Relaxed structures from a DFT study of an adatom of I on free-standing monolayer 2H-WS2

They can include metastable forms and reference structures, such as a clean host or a free molecule. Learned potentials proposed many of the starting structures, and made any amorphous part.

A slab (IS72W36, charge +2, net moment 1 μB), relaxed in r2SCAN+rVV10:
109
Lattice="19.0199 0 0 -9.5099 16.4717 0 0 0 19" pbc="T T F"
S 0 1.833 6.776
S 3.171 1.833 6.776
S 6.338 1.831 6.775
S 9.511 1.829 6.768
S 12.678 1.829 6.768
S 15.852 1.831 6.775
S -1.588 4.575 6.771
S 1.585 4.575 6.776
S 4.758 4.574 6.771
S 7.923 4.573 6.767
S 11.095 4.578 6.766
S 14.267 4.573 6.767
S -3.171 7.323 6.767
S 0.002 7.318 6.768
S 3.168 7.318 6.768
S 6.341 7.322 6.767
S 9.513 7.319 6.767
S 12.677 7.319 6.767
S -4.753 10.063 6.772
S -1.589 10.064 6.768
S 1.585 10.069 6.768
S 4.759 10.064 6.768
S 7.923 10.063 6.772
S 11.095 10.07 6.773
S -6.339 12.805 6.776
S -3.172 12.815 6.774
S 0.001 12.81 6.769
S 3.169 12.81 6.769
S 6.342 12.815 6.774
S 9.509 12.805 6.776
S -7.925 15.558 6.807
S -4.749 15.555 6.778
S -1.586 15.555 6.77
S 1.585 15.56 6.767
S 4.756 15.555 6.77
S 7.919 15.555 6.778
W 6.348 0.002 8.34
W 15.842 0.002 8.34
W 1.585 2.749 8.343
W 7.932 2.743 8.333
W 14.258 2.743 8.333
W -1.583 2.75 8.339
W 4.753 2.75 8.34
W 11.095 2.752 8.33
W -3.173 5.497 8.332
W -0.007 5.489 8.334
W 3.177 5.489 8.334
W 6.343 5.497 8.332
W 9.505 5.486 8.33
W 12.685 5.486 8.33
W -1.58 8.232 8.331
W 1.585 8.242 8.33
W 4.75 8.232 8.331
W 7.931 8.229 8.332
W 11.095 8.239 8.333
W 14.259 8.229 8.332
W -6.333 10.974 8.34
W -3.169 10.985 8.335
W -0.007 10.977 8.331
W 3.177 10.977 8.331
W 6.339 10.985 8.334
W 9.503 10.974 8.34
W -4.757 13.722 8.343
W -1.579 13.724 8.334
W 1.585 13.734 8.331
W 4.749 13.724 8.334
W 7.927 13.722 8.343
W -0.004 16.47 8.332
W 3.174 16.47 8.332
W 3.203 0.018 8.351
W 18.987 0.018 8.351
W 11.095 13.691 8.35
S -7.925 15.557 9.822
S -0.007 1.848 9.909
S 3.177 1.848 9.909
S 6.346 1.836 9.9
S 9.515 1.83 9.895
S 12.675 1.83 9.895
S 15.844 1.836 9.9
S -1.591 4.583 9.899
S 1.585 4.585 9.899
S 4.761 4.583 9.899
S 7.925 4.575 9.895
S 11.095 4.578 9.893
S 14.265 4.575 9.895
S -3.17 7.323 9.895
S 0.002 7.321 9.895
S 3.168 7.321 9.895
S 6.34 7.323 9.895
S 9.512 7.316 9.895
S 12.677 7.316 9.895
S -4.747 10.057 9.898
S -1.586 10.062 9.895
S 1.585 10.068 9.893
S 4.756 10.062 9.895
S 7.917 10.056 9.898
S 11.095 10.06 9.901
S -6.33 12.793 9.909
S -3.164 12.809 9.901
S 0.005 12.808 9.894
S 3.166 12.808 9.894
S 6.334 12.809 9.901
S 9.5 12.793 9.909
S -4.733 15.553 9.908
S -1.577 15.554 9.9
S 1.585 15.56 9.895
S 4.747 15.554 9.9
S 7.903 15.553 9.907
I -7.925 15.562 12.234

A slab (IS72W36, charge +1), relaxed in r2SCAN+rVV10:
109
Lattice="19.0199 0 0 -9.5099 16.4717 0 0 0 19" pbc="T T F"
S -0.002 1.837 6.771
S 3.173 1.837 6.771
S 6.341 1.83 6.771
S 9.511 1.831 6.764
S 12.68 1.831 6.764
S 15.85 1.83 6.771
S -1.586 4.579 6.768
S 1.586 4.576 6.771
S 4.757 4.579 6.768
S 7.927 4.575 6.764
S 11.096 4.575 6.763
S 14.264 4.575 6.764
S -3.17 7.32 6.764
S 0 7.321 6.765
S 3.171 7.321 6.765
S 6.341 7.32 6.764
S 9.511 7.32 6.764
S 12.68 7.32 6.764
S -4.753 10.063 6.768
S -1.584 10.066 6.765
S 1.586 10.066 6.764
S 4.755 10.065 6.765
S 7.924 10.063 6.768
S 11.096 10.066 6.771
S -6.335 12.805 6.771
S -3.169 12.811 6.771
S 0.001 12.811 6.765
S 3.17 12.811 6.765
S 6.34 12.811 6.771
S 9.506 12.805 6.771
S -7.924 15.557 6.791
S -4.747 15.556 6.771
S -1.581 15.556 6.768
S 1.586 15.557 6.764
S 4.752 15.556 6.768
S 7.918 15.555 6.771
W 3.2 0.017 8.342
W 9.513 0.002 8.329
W 12.678 0.002 8.329
W 18.991 0.017 8.341
W 1.586 2.749 8.337
W 7.928 2.746 8.33
W 11.096 2.746 8.327
W 14.263 2.746 8.33
W -1.587 2.754 8.334
W 4.758 2.754 8.334
W -3.172 5.492 8.329
W -0.001 5.494 8.331
W 3.172 5.494 8.331
W 6.344 5.492 8.329
W 9.511 5.49 8.327
W 12.68 5.49 8.327
W -4.755 8.232 8.329
W -1.585 8.236 8.328
W 1.586 8.236 8.328
W 4.756 8.236 8.328
W 7.926 8.232 8.329
W 11.096 8.233 8.33
W -6.333 10.975 8.335
W -3.167 10.978 8.331
W 0.001 10.981 8.328
W 3.17 10.981 8.328
W 6.339 10.978 8.331
W 9.504 10.975 8.335
W -4.751 13.725 8.337
W -1.581 13.726 8.331
W 1.586 13.727 8.328
W 4.752 13.726 8.331
W 7.922 13.725 8.337
W 11.095 13.693 8.342
W -3.161 16.469 8.334
W 6.332 16.469 8.334
S -7.925 15.557 9.803
S -0.008 1.848 9.899
S 3.179 1.848 9.899
S 6.347 1.834 9.895
S 9.513 1.832 9.892
S 12.678 1.832 9.892
S 15.844 1.834 9.895
S -1.588 4.585 9.894
S 1.586 4.584 9.896
S 4.76 4.585 9.894
S 7.928 4.577 9.892
S 11.096 4.575 9.891
S 14.263 4.577 9.892
S -3.17 7.321 9.892
S 0.001 7.324 9.892
S 3.171 7.324 9.892
S 6.341 7.321 9.892
S 9.511 7.318 9.892
S 12.68 7.318 9.892
S -4.748 10.057 9.894
S -1.581 10.064 9.892
S 1.586 10.066 9.891
S 4.753 10.064 9.892
S 7.919 10.058 9.894
S 11.095 10.059 9.895
S -6.328 12.795 9.9
S -3.162 12.807 9.895
S 0.004 12.809 9.892
S 3.168 12.81 9.892
S 6.333 12.807 9.896
S 9.499 12.795 9.899
S -4.735 15.554 9.899
S -1.574 15.555 9.894
S 1.586 15.557 9.892
S 4.745 15.555 9.894
S 7.906 15.554 9.899
I -7.929 15.559 12.237

A slab (IS72W36, charge +1, net moment 2 μB), relaxed in r2SCAN+rVV10:
109
Lattice="19.0199 0 0 -9.5099 16.4717 0 0 0 19" pbc="T T F"
S -0.006 1.833 6.526
S 3.169 1.829 6.525
S 6.334 1.826 6.531
S 9.505 1.83 6.532
S 12.677 1.826 6.532
S 15.842 1.826 6.531
S -1.588 4.572 6.531
S 1.577 4.572 6.531
S 4.751 4.577 6.531
S 7.923 4.571 6.532
S 11.087 4.571 6.533
S 14.26 4.576 6.533
S -3.178 7.316 6.533
S -0.005 7.321 6.533
S 3.168 7.317 6.533
S 6.332 7.316 6.533
S 9.505 7.32 6.533
S 12.678 7.316 6.533
S -4.759 10.065 6.532
S -1.587 10.061 6.533
S 1.577 10.061 6.534
S 4.75 10.066 6.533
S 7.921 10.06 6.532
S 11.087 10.061 6.531
S -6.34 12.804 6.526
S -3.177 12.806 6.532
S -0.005 12.811 6.533
S 3.167 12.806 6.533
S 6.332 12.806 6.532
S 9.502 12.808 6.526
S -7.933 15.552 6.521
S -4.756 15.555 6.525
S -1.586 15.552 6.532
S 1.578 15.552 6.533
S 4.748 15.556 6.531
S 7.918 15.551 6.526
W 9.505 0.002 8.096
W 19.009 0.004 8.086
W 1.585 2.738 8.092
W 4.749 2.748 8.093
W 7.916 2.74 8.095
W 11.094 2.74 8.096
W 14.26 2.747 8.095
W 17.426 2.74 8.093
W -0.005 5.493 8.095
W 3.161 5.485 8.095
W 6.34 5.485 8.096
W 9.505 5.493 8.096
W 12.67 5.485 8.096
W 15.849 5.485 8.096
W -1.595 8.23 8.096
W 1.585 8.23 8.097
W 4.75 8.238 8.096
W 7.916 8.23 8.096
W 11.094 8.23 8.096
W 14.26 8.238 8.096
W -3.171 10.975 8.096
W -0.005 10.984 8.097
W 3.161 10.975 8.097
W 6.34 10.975 8.096
W 9.504 10.982 8.093
W 12.671 10.975 8.094
W -4.761 13.73 8.093
W -1.594 13.721 8.096
W 1.585 13.721 8.097
W 4.75 13.729 8.096
W 7.917 13.722 8.094
W 11.093 13.714 8.087
W -6.342 16.47 8.085
W -3.17 16.465 8.093
W 3.161 16.466 8.096
W 6.338 16.465 8.093
S -7.932 15.552 9.618
S -0.005 1.829 9.656
S 3.168 1.824 9.656
S 6.332 1.825 9.657
S 9.505 1.83 9.659
S 12.678 1.826 9.659
S 15.843 1.825 9.658
S -1.587 4.57 9.659
S 1.578 4.569 9.658
S 4.75 4.574 9.658
S 7.922 4.57 9.659
S 11.087 4.571 9.66
S 14.26 4.575 9.659
S -3.178 7.316 9.66
S -0.005 7.32 9.659
S 3.168 7.315 9.66
S 6.333 7.316 9.659
S 9.505 7.321 9.659
S 12.677 7.316 9.659
S -4.761 10.066 9.659
S -1.588 10.062 9.66
S 1.577 10.061 9.66
S 4.751 10.066 9.66
S 7.923 10.062 9.659
S 11.087 10.063 9.658
S -6.343 12.807 9.657
S -3.179 12.808 9.658
S -0.006 12.812 9.66
S 3.168 12.807 9.66
S 6.334 12.808 9.658
S 9.506 12.811 9.658
S -4.761 15.558 9.656
S -1.588 15.552 9.658
S 1.578 15.552 9.659
S 4.751 15.557 9.659
S 7.923 15.553 9.657
I -7.986 15.497 12.479

A slab (IS72W36, net moment 1 μB), relaxed in r2SCAN+rVV10:
109
Lattice="19.0199 0 0 -9.5099 16.4717 0 0 0 19" pbc="T T F"
S -0.001 1.834 6.518
S 3.171 1.834 6.517
S 6.34 1.831 6.522
S 9.511 1.83 6.522
S 12.68 1.83 6.523
S 15.85 1.831 6.522
S -1.585 4.577 6.522
S 1.585 4.577 6.522
S 4.755 4.577 6.522
S 7.925 4.576 6.522
S 11.095 4.575 6.523
S 14.265 4.576 6.522
S -3.17 7.321 6.523
S 0 7.322 6.523
S 3.17 7.321 6.523
S 6.34 7.321 6.523
S 9.51 7.32 6.522
S 12.68 7.321 6.522
S -4.754 10.065 6.522
S -1.585 10.066 6.523
S 1.585 10.066 6.524
S 4.754 10.066 6.523
S 7.924 10.065 6.522
S 11.095 10.066 6.522
S -6.337 12.809 6.517
S -3.169 12.811 6.522
S 0.001 12.811 6.523
S 3.17 12.811 6.523
S 6.339 12.811 6.522
S 9.507 12.808 6.517
S -7.925 15.556 6.513
S -4.751 15.555 6.517
S -1.583 15.556 6.522
S 1.585 15.556 6.523
S 4.754 15.556 6.522
S 7.921 15.556 6.518
W 3.177 0.004 8.077
W 6.341 -0.001 8.083
W 9.51 0 8.085
W 12.68 0 8.085
W 15.849 -0.001 8.084
W 19.013 0.004 8.078
W -1.584 2.747 8.084
W 1.585 2.745 8.083
W 4.755 2.747 8.083
W 7.925 2.745 8.085
W 11.095 2.745 8.085
W 14.265 2.746 8.085
W -3.17 5.491 8.085
W 0 5.491 8.085
W 3.17 5.491 8.085
W 6.34 5.491 8.085
W 9.51 5.49 8.085
W 12.68 5.491 8.085
W -4.755 8.236 8.085
W -1.585 8.236 8.086
W 1.585 8.236 8.086
W 4.755 8.236 8.086
W 7.925 8.235 8.085
W 11.095 8.236 8.085
W -6.339 10.981 8.083
W -3.17 10.981 8.085
W 0 10.981 8.086
W 3.17 10.981 8.086
W 6.34 10.981 8.085
W 9.509 10.981 8.083
W -4.756 13.727 8.083
W -1.585 13.726 8.085
W 1.585 13.726 8.086
W 4.755 13.727 8.085
W 7.926 13.727 8.083
W 11.095 13.719 8.077
S 0 1.831 9.646
S 3.171 1.83 9.646
S 6.339 1.83 9.646
S 9.51 1.83 9.648
S 12.68 1.83 9.648
S 15.851 1.83 9.647
S -1.585 4.576 9.648
S 1.585 4.575 9.647
S 4.755 4.576 9.648
S 7.925 4.575 9.648
S 11.095 4.575 9.648
S 14.265 4.576 9.648
S -3.17 7.321 9.648
S 0 7.321 9.649
S 3.17 7.321 9.649
S 6.34 7.321 9.648
S 9.51 7.321 9.648
S 12.68 7.321 9.648
S -4.755 10.066 9.648
S -1.585 10.067 9.649
S 1.585 10.066 9.649
S 4.755 10.066 9.649
S 7.925 10.066 9.648
S 11.095 10.067 9.647
S -6.34 12.811 9.646
S -3.171 12.812 9.647
S 0 12.812 9.649
S 3.17 12.812 9.649
S 6.341 12.812 9.647
S 9.51 12.811 9.646
S -7.924 15.556 9.604
S -4.754 15.557 9.646
S -1.585 15.557 9.647
S 1.585 15.557 9.648
S 4.755 15.557 9.648
S 7.924 15.557 9.646
I -7.88 15.544 12.487

A slab (IS72W36, charge +1), relaxed in HSE06:
109
Lattice="18.9535 0 0 -9.4768 16.4142 0 0 0 19" pbc="T T F"
S -0.003 1.829 6.789
S 3.162 1.829 6.789
S 6.316 1.823 6.783
S 9.476 1.825 6.774
S 12.635 1.825 6.774
S 15.795 1.823 6.783
S -1.581 4.561 6.779
S 1.579 4.558 6.784
S 4.739 4.562 6.779
S 7.898 4.559 6.774
S 11.056 4.56 6.773
S 14.214 4.559 6.774
S -3.159 7.295 6.775
S 0 7.295 6.775
S 3.159 7.295 6.775
S 6.318 7.295 6.775
S 9.477 7.295 6.775
S 12.635 7.295 6.774
S -4.737 10.029 6.779
S -1.58 10.031 6.775
S 1.579 10.031 6.774
S 4.739 10.031 6.775
S 7.896 10.029 6.779
S 11.056 10.032 6.783
S -6.315 12.762 6.788
S -3.16 12.767 6.783
S 0 12.767 6.775
S 3.159 12.767 6.775
S 6.319 12.768 6.784
S 9.474 12.762 6.788
S -7.897 15.502 6.823
S -4.733 15.502 6.788
S -1.577 15.502 6.779
S 1.579 15.503 6.774
S 4.736 15.502 6.779
S 7.892 15.502 6.789
W 9.479 0.002 8.335
W 12.633 0.002 8.335
W -1.582 2.744 8.344
W 1.579 2.739 8.349
W 4.741 2.744 8.344
W 7.899 2.737 8.336
W 11.056 2.737 8.333
W 14.212 2.737 8.336
W -0.002 5.475 8.338
W 3.161 5.475 8.338
W 6.321 5.473 8.335
W 9.477 5.471 8.333
W 12.635 5.471 8.333
W 15.792 5.473 8.335
W -1.58 8.207 8.334
W 1.579 8.208 8.334
W 4.738 8.207 8.334
W 7.897 8.204 8.335
W 11.056 8.204 8.336
W 14.215 8.204 8.335
W -6.312 10.936 8.344
W -3.157 10.94 8.338
W 0 10.943 8.334
W 3.158 10.943 8.334
W 6.316 10.94 8.338
W 9.471 10.936 8.344
W -4.736 13.677 8.347
W -1.576 13.678 8.338
W 1.579 13.679 8.334
W 4.734 13.679 8.338
W 7.895 13.677 8.348
W -3.15 16.412 8.344
W 6.309 16.412 8.344
W 3.191 0.018 8.358
W 18.922 0.018 8.359
W 11.056 13.642 8.358
S -7.897 15.502 9.828
S -0.01 1.847 9.909
S 3.169 1.846 9.909
S 6.326 1.828 9.899
S 9.48 1.825 9.893
S 12.632 1.825 9.893
S 15.786 1.829 9.899
S -1.585 4.571 9.898
S 1.579 4.57 9.9
S 4.743 4.571 9.898
S 7.9 4.561 9.894
S 11.056 4.559 9.892
S 14.212 4.561 9.893
S -3.159 7.295 9.893
S 0 7.299 9.894
S 3.159 7.299 9.894
S 6.318 7.295 9.894
S 9.477 7.292 9.894
S 12.636 7.292 9.893
S -4.731 10.021 9.898
S -1.576 10.029 9.894
S 1.579 10.031 9.892
S 4.735 10.029 9.894
S 7.89 10.021 9.898
S 11.056 10.022 9.899
S -6.303 12.747 9.908
S 9.462 12.747 9.908
S -3.15 12.761 9.899
S 0.003 12.765 9.894
S 3.155 12.765 9.894
S 6.308 12.762 9.9
S -4.714 15.499 9.908
S -1.567 15.501 9.897
S 1.579 15.502 9.893
S 4.726 15.501 9.897
S 7.872 15.499 9.909
I -7.891 15.5 12.227

A slab (IS72W36, charge -1), relaxed in r2SCAN+rVV10:
109
Lattice="19.0199 0 0 -9.5099 16.4717 0 0 0 19" pbc="T T F"
S 0.001 1.823 6.485
S 3.167 1.829 6.477
S 6.339 1.829 6.476
S 9.511 1.828 6.477
S 12.682 1.829 6.478
S 15.854 1.829 6.478
S -1.583 4.573 6.482
S 1.583 4.573 6.482
S 4.753 4.576 6.477
S 7.925 4.575 6.477
S 11.097 4.575 6.477
S 14.267 4.575 6.479
S -3.169 7.321 6.481
S 0 7.32 6.482
S 3.17 7.321 6.48
S 6.339 7.322 6.478
S 9.51 7.321 6.477
S 12.682 7.322 6.479
S -4.756 10.068 6.482
S -1.585 10.066 6.482
S 1.586 10.066 6.482
S 4.757 10.069 6.482
S 7.925 10.068 6.477
S 11.096 10.069 6.478
S -6.346 12.814 6.485
S -3.173 12.811 6.482
S 0.001 12.81 6.481
S 3.174 12.811 6.482
S 6.347 12.815 6.485
S 9.51 12.819 6.477
S -7.932 15.552 6.476
S -4.758 15.553 6.477
S -1.585 15.554 6.478
S 1.587 15.554 6.479
S 4.758 15.554 6.478
S 7.933 15.552 6.477
W 6.339 -0.001 8.038
W 12.682 -0.001 8.04
W -1.583 2.742 8.045
W 1.585 2.741 8.044
W 4.754 2.744 8.038
W 7.925 2.744 8.038
W 11.096 2.744 8.039
W 14.267 2.744 8.04
W -3.169 5.49 8.043
W 0 5.489 8.044
W 3.17 5.49 8.042
W 6.339 5.49 8.039
W 9.51 5.49 8.038
W 12.681 5.491 8.04
W -4.755 8.237 8.043
W -1.585 8.236 8.044
W 1.585 8.236 8.044
W 4.756 8.237 8.042
W 7.925 8.237 8.039
W 11.095 8.237 8.039
W -6.343 10.983 8.044
W -3.171 10.981 8.044
W 0.001 10.981 8.044
W 3.172 10.982 8.044
W 6.344 10.983 8.044
W 9.51 10.989 8.034
W -4.759 13.727 8.044
W -1.586 13.725 8.042
W 1.587 13.725 8.043
W 4.759 13.727 8.044
W -6.347 16.467 8.034
W 0.001 16.47 8.04
W 6.348 16.467 8.035
W 7.934 13.731 8.053
W 11.087 13.731 8.053
W 9.511 16.462 8.052
S 0.001 1.824 9.613
S 3.17 1.824 9.603
S 6.339 1.829 9.6
S 9.51 1.829 9.601
S 12.682 1.829 9.601
S 15.852 1.824 9.604
S -1.584 4.573 9.606
S 1.586 4.573 9.606
S 4.755 4.573 9.602
S 7.925 4.574 9.601
S 11.095 4.575 9.601
S 14.266 4.573 9.604
S -3.17 7.32 9.605
S 0 7.32 9.606
S 3.171 7.32 9.605
S 6.342 7.321 9.603
S 9.51 7.321 9.601
S 12.679 7.321 9.603
S -4.757 10.067 9.606
S -1.585 10.066 9.606
S 1.586 10.066 9.606
S 4.758 10.067 9.605
S 7.931 10.069 9.603
S 11.09 10.069 9.603
S -6.345 12.814 9.612
S -3.172 12.813 9.606
S 0.001 12.812 9.605
S 3.174 12.813 9.606
S 6.346 12.813 9.612
S 9.511 12.815 9.622
S -7.928 15.555 9.621
S -4.761 15.559 9.603
S -1.587 15.557 9.603
S 1.587 15.557 9.603
S 4.762 15.559 9.604
S 7.93 15.554 9.621
I 9.499 14.655 12.524

A slab (IS72W36, charge -1), relaxed in r2SCAN+rVV10:
109
Lattice="19.0199 0 0 -9.5099 16.4717 0 0 0 19" pbc="T T F"
S 0.004 1.827 6.438
S 3.17 1.825 6.429
S 6.336 1.827 6.439
S 9.509 1.829 6.439
S 12.68 1.829 6.439
S 15.851 1.829 6.438
S -1.584 4.575 6.437
S 1.586 4.571 6.437
S 4.754 4.571 6.437
S 7.924 4.574 6.438
S 11.094 4.574 6.439
S 14.266 4.575 6.438
S -3.169 7.322 6.438
S 0.001 7.32 6.438
S 3.17 7.319 6.438
S 6.339 7.32 6.438
S 9.509 7.321 6.438
S 12.68 7.321 6.438
S -4.755 10.068 6.438
S -1.586 10.068 6.439
S 1.585 10.066 6.439
S 4.755 10.066 6.439
S 7.925 10.067 6.438
S 11.095 10.067 6.438
S -6.34 12.816 6.439
S -3.173 12.814 6.44
S -0.001 12.812 6.44
S 3.17 12.812 6.44
S 6.341 12.812 6.438
S 9.513 12.814 6.438
S -7.921 15.558 6.428
S -4.759 15.558 6.431
S -1.588 15.557 6.44
S 1.584 15.556 6.44
S 4.756 15.556 6.439
S 7.928 15.558 6.438
W 3.169 0 8.004
W 9.508 0 8.002
W 12.68 -0.001 8.001
W 15.852 0 8
W -1.582 2.744 7.998
W 1.593 2.738 7.998
W 4.747 2.739 7.998
W 7.923 2.743 7.999
W 11.094 2.744 8.001
W 14.266 2.744 8
W -3.168 5.49 8
W 0.001 5.489 7.999
W 3.17 5.488 7.999
W 6.339 5.488 8
W 9.508 5.49 8
W 12.68 5.49 8
W -4.755 8.237 8
W -1.584 8.236 8.001
W 1.585 8.235 8
W 4.754 8.235 8
W 7.924 8.236 8
W 11.094 8.237 8
W -6.34 10.983 7.999
W -3.171 10.983 8.001
W 0 10.982 8.002
W 3.17 10.981 8.001
W 6.34 10.982 8
W 9.511 10.983 8
W -7.924 13.737 7.998
W -4.757 13.736 8
W -1.587 13.728 8.002
W 1.584 13.726 8.002
W 4.756 13.726 8.001
W 7.927 13.728 8
W -9.5 16.468 7.998
W -3.179 16.468 8
S 0.006 1.826 9.565
S 3.169 1.819 9.574
S 6.333 1.827 9.565
S 9.507 1.83 9.564
S 12.681 1.83 9.563
S 15.854 1.83 9.562
S -1.583 4.573 9.562
S 1.588 4.569 9.562
S 4.752 4.569 9.563
S 7.923 4.573 9.562
S 11.094 4.575 9.563
S 14.266 4.575 9.562
S -3.17 7.321 9.563
S 0.001 7.319 9.563
S 3.17 7.318 9.562
S 6.339 7.319 9.562
S 9.509 7.321 9.562
S 12.68 7.321 9.562
S -4.757 10.069 9.563
S -1.586 10.067 9.564
S 1.585 10.065 9.563
S 4.755 10.065 9.563
S 7.926 10.067 9.563
S 11.096 10.069 9.562
S -6.341 12.818 9.566
S -3.174 12.816 9.565
S -0.002 12.812 9.565
S 3.171 12.811 9.564
S 6.342 12.812 9.563
S 9.514 12.816 9.563
S -7.916 15.562 9.575
S -4.765 15.562 9.575
S -1.591 15.558 9.565
S 1.584 15.557 9.564
S 4.758 15.557 9.563
S 7.931 15.557 9.563
I 3.135 0.027 12.572

A slab (IS72W36, charge -1), relaxed in HSE06:
109
Lattice="18.9535 0 0 -9.4768 16.4142 0 0 0 19" pbc="T T F"
S 3.156 1.822 6.447
S 6.317 1.823 6.446
S 9.477 1.822 6.447
S 12.638 1.823 6.447
S 15.798 1.822 6.448
S 4.737 4.559 6.447
S 7.897 4.56 6.446
S 11.058 4.56 6.447
S 14.217 4.56 6.448
S 3.158 7.296 6.45
S 6.317 7.297 6.447
S 9.477 7.297 6.446
S 12.637 7.297 6.448
S 7.897 10.035 6.447
S 11.057 10.035 6.447
S 9.477 12.776 6.449
S -7.905 15.498 6.449
S -4.741 15.5 6.448
S -1.58 15.5 6.448
S 1.581 15.5 6.448
S 4.742 15.5 6.448
S 7.905 15.498 6.449
S 0 1.815 6.455
S -1.578 4.557 6.451
S 1.578 4.557 6.451
S -3.158 7.296 6.45
S 0 7.295 6.451
S -4.74 10.034 6.451
S -1.58 10.031 6.452
S 1.58 10.031 6.451
S 4.74 10.034 6.451
S -6.325 12.771 6.455
S -3.162 12.767 6.451
S 0 12.766 6.451
S 3.162 12.767 6.451
S 6.325 12.771 6.455
W 6.316 -0.001 8.004
W 9.477 -0.001 8.005
W 12.638 -0.001 8.005
W -1.578 2.732 8.009
W 1.579 2.732 8.009
W 4.737 2.735 8.004
W 7.897 2.735 8.003
W 11.057 2.735 8.004
W 14.217 2.735 8.004
W -3.158 5.471 8.007
W 0 5.47 8.009
W 3.158 5.471 8.006
W 6.317 5.472 8.004
W 9.477 5.472 8.003
W 12.637 5.472 8.005
W -4.738 8.208 8.007
W -1.579 8.207 8.009
W 1.58 8.207 8.008
W 4.739 8.208 8.007
W 7.898 8.209 8.003
W 11.056 8.209 8.004
W -6.321 10.945 8.009
W -3.16 10.943 8.009
W 0 10.943 8.009
W 3.16 10.943 8.009
W 6.321 10.945 8.009
W 9.477 10.951 8.001
W -4.742 13.68 8.009
W -1.58 13.678 8.007
W 1.581 13.678 8.007
W 4.742 13.68 8.009
W 7.905 13.683 8.019
W 11.049 13.683 8.019
W -6.325 16.41 8.001
W 6.326 16.41 8.001
W 9.477 16.405 8.019
S 0.001 1.82 9.572
S 3.159 1.818 9.564
S 6.317 1.823 9.561
S 9.477 1.824 9.561
S 12.637 1.823 9.562
S 15.796 1.818 9.564
S -1.579 4.557 9.566
S 1.58 4.557 9.566
S 4.739 4.558 9.563
S 7.897 4.559 9.561
S 11.056 4.559 9.561
S 14.216 4.558 9.563
S -3.16 7.295 9.565
S 0 7.294 9.566
S 3.16 7.295 9.565
S 6.32 7.296 9.563
S 9.477 7.296 9.561
S 12.634 7.296 9.563
S -4.741 10.032 9.566
S -1.58 10.031 9.567
S 1.58 10.031 9.566
S 4.741 10.032 9.566
S 7.902 10.034 9.564
S 11.051 10.034 9.564
S -6.321 12.769 9.573
S -3.161 12.768 9.566
S 0 12.767 9.566
S 3.162 12.768 9.566
S 6.322 12.768 9.572
S 9.477 12.77 9.584
S -7.901 15.5 9.584
S -4.744 15.505 9.564
S -1.581 15.503 9.563
S 1.582 15.503 9.564
S 4.744 15.505 9.564
S 7.901 15.5 9.584
I 9.47 14.594 12.554

A slab (IS72W36, charge +1, net moment 2 μB), relaxed in HSE06:
109
Lattice="18.9535 0 0 -9.4768 16.4142 0 0 0 19" pbc="T T F"
S 0 1.828 6.47
S 3.163 1.824 6.47
S 6.317 1.822 6.471
S 9.477 1.827 6.47
S 12.639 1.823 6.47
S 15.793 1.822 6.471
S -1.576 4.559 6.471
S 1.578 4.558 6.471
S 4.739 4.563 6.471
S 7.901 4.559 6.47
S 11.055 4.558 6.47
S 14.216 4.563 6.47
S -3.16 7.294 6.471
S 0.001 7.299 6.471
S 3.163 7.295 6.471
S 6.316 7.294 6.471
S 9.477 7.298 6.47
S 12.64 7.294 6.47
S -4.737 10.034 6.471
S -1.575 10.03 6.471
S 1.578 10.029 6.471
S 4.739 10.034 6.471
S 7.901 10.03 6.471
S 11.055 10.03 6.471
S -6.313 12.765 6.47
S -3.16 12.765 6.471
S 0.001 12.77 6.471
S 3.163 12.766 6.471
S 6.317 12.765 6.472
S 9.476 12.769 6.47
S -7.899 15.501 6.472
S -4.737 15.506 6.47
S -1.575 15.501 6.471
S 1.578 15.501 6.471
S 4.738 15.505 6.47
S 7.9 15.501 6.47
W -0.004 0.007 8.03
W 3.162 0.002 8.029
W 9.478 0.004 8.03
W 12.633 -0.001 8.03
W 1.584 2.733 8.031
W 4.74 2.741 8.03
W 7.895 2.735 8.03
W 11.06 2.734 8.03
W 14.217 2.74 8.03
W 17.372 2.735 8.03
W -3.155 5.47 8.03
W 0.001 5.476 8.03
W 3.157 5.47 8.03
W 6.322 5.47 8.03
W 9.478 5.476 8.03
W 12.633 5.47 8.03
W -4.737 8.211 8.03
W -1.582 8.206 8.03
W 1.584 8.205 8.03
W 4.74 8.211 8.03
W 7.895 8.206 8.03
W 11.06 8.205 8.03
W -3.155 10.941 8.03
W 0.002 10.947 8.03
W 3.156 10.942 8.03
W 6.322 10.941 8.03
W 9.477 10.947 8.03
W 12.634 10.941 8.03
W -7.894 13.671 8.03
W -4.737 13.683 8.031
W -1.582 13.677 8.03
W 1.584 13.677 8.03
W 4.74 13.683 8.03
W 7.896 13.678 8.031
W -3.154 16.412 8.03
W 6.321 16.412 8.029
S -0.001 1.829 9.59
S 3.164 1.825 9.59
S 6.317 1.823 9.589
S 9.477 1.827 9.589
S 12.639 1.823 9.589
S 15.793 1.822 9.589
S -1.576 4.559 9.589
S 1.578 4.558 9.589
S 4.739 4.563 9.589
S 7.901 4.559 9.589
S 11.055 4.558 9.589
S 14.216 4.563 9.589
S -3.16 7.294 9.589
S 0.001 7.299 9.589
S 3.163 7.295 9.59
S 6.317 7.294 9.589
S 9.477 7.298 9.589
S 12.639 7.294 9.589
S -4.738 10.034 9.589
S -1.576 10.03 9.589
S 1.578 10.029 9.59
S 4.739 10.034 9.59
S 7.901 10.03 9.589
S 11.055 10.029 9.589
S -6.313 12.764 9.59
S -3.16 12.765 9.589
S 0.001 12.77 9.59
S 3.163 12.766 9.59
S 6.317 12.765 9.59
S 9.476 12.768 9.591
S -7.899 15.501 9.57
S -4.735 15.506 9.591
S -1.575 15.502 9.589
S 1.578 15.501 9.589
S 4.738 15.506 9.589
S 7.898 15.502 9.591
I -7.988 15.446 12.53
